Relaxed point defects in Sr5Bi3 (P63/mcm)

Each is one defect in a periodic cell, named by the atoms that it adds and removes. Nearby atoms may have rearranged, and its site needn't be the most stable one. Unless it was free, the lattice is the bulk crystal's, which may come from another functional.

One Sr vacancy (Bi18Sr29, net moment 3.9 μB), relaxed in r2SCAN+rVV10:
47
Lattice="-9.6723 0 0 4.8361 -8.3764 0 0 0 22.4381" pbc="T T T"
Sr 0 -5.584 0
Sr -6.099 -6.002 1.585
Sr -1.425 -2.28 1.585
Sr -6.985 -0.094 1.585
Bi 1.216 -8.259 1.936
Bi -2.925 -5.3 1.936
Bi 1.709 -3.193 1.936
Sr -4.836 -2.792 3.511
Sr 0 -5.584 3.733
Sr 2.319 -8.368 5.542
Sr -3.57 -6.201 5.542
Sr 1.251 -2.184 5.542
Bi -6.686 -5.125 5.594
Bi -1.891 -3.228 5.594
Bi -5.931 -0.024 5.594
Sr -4.836 -2.792 7.421
Sr 0 -5.584 7.466
Bi 1.065 -8.374 9.339
Sr -6.06 -6.249 9.321
Bi -2.948 -5.112 9.339
Bi 1.883 -3.268 9.339
Sr -1.231 -2.123 9.321
Sr -7.218 -0.004 9.321
Sr 0 -5.584 11.219
Sr -4.836 -2.792 11.219
Bi -1.065 -8.374 13.099
Sr -3.613 -6.249 13.117
Bi 2.948 -5.112 13.099
Bi -1.883 -3.268 13.099
Sr -8.441 -2.123 13.117
Sr -2.454 -0.004 13.117
Sr 0 -5.584 14.972
Sr -4.836 -2.792 15.017
Bi -2.986 -5.125 16.844
Bi -7.781 -3.228 16.844
Bi -3.741 -0.024 16.844
Sr -2.319 -8.368 16.896
Sr 3.57 -6.201 16.896
Sr -1.251 -2.184 16.896
Sr 0 -5.584 18.705
Sr -4.836 -2.792 18.927
Bi -1.216 -8.259 20.502
Bi 2.925 -5.3 20.502
Bi -1.709 -3.193 20.502
Sr -3.574 -6.002 20.853
Sr -8.247 -2.28 20.853
Sr -2.687 -0.094 20.853

One Bi vacancy (Bi17Sr30, net moment 6.3 μB), relaxed in r2SCAN+rVV10:
47
Lattice="-9.6723 0 0 4.8361 -8.3764 0 0 0 22.4381" pbc="T T T"
Sr 3.535 -6.321 1.87
Bi -2.985 -5.145 1.87
Bi 1.851 -3.232 1.87
Sr -1.301 -2.056 1.87
Sr -7.076 0 1.87
Sr -0.01 -5.478 3.751
Sr -4.847 -2.898 3.751
Bi -5.826 0 5.447
Sr -3.621 -6.295 5.591
Bi 2.934 -5.109 5.636
Bi -1.902 -3.268 5.636
Sr -8.457 -2.081 5.591
Sr -2.409 0 5.801
Sr -0.014 -5.583 7.473
Sr -4.85 -2.793 7.473
Bi -3.783 0 9.336
Sr -6.05 -6.263 9.378
Bi -2.946 -5.109 9.354
Bi -7.782 -3.267 9.354
Sr -1.214 -2.113 9.378
Sr -7.256 0 9.403
Sr 0.001 -5.583 11.219
Sr -4.836 -2.794 11.219
Sr -3.622 -6.27 13.089
Bi 2.946 -5.106 13.089
Bi -1.891 -3.27 13.089
Sr 1.214 -2.106 13.089
Bi -5.894 0 13.089
Sr -2.428 0 13.089
Sr 0.001 -5.583 14.958
Sr -4.836 -2.794 14.958
Sr -6.05 -6.263 16.8
Bi -2.946 -5.109 16.824
Bi -7.782 -3.267 16.824
Sr -1.214 -2.113 16.8
Sr -7.256 0 16.775
Bi -3.783 0 16.842
Sr -0.014 -5.583 18.705
Sr -4.85 -2.793 18.705
Sr -2.409 0 20.377
Bi 2.934 -5.109 20.542
Bi -1.902 -3.268 20.542
Sr -3.621 -6.295 20.587
Sr -8.457 -2.081 20.587
Bi -5.826 0 20.731
Sr -0.01 -5.478 22.427
Sr -4.847 -2.898 22.427
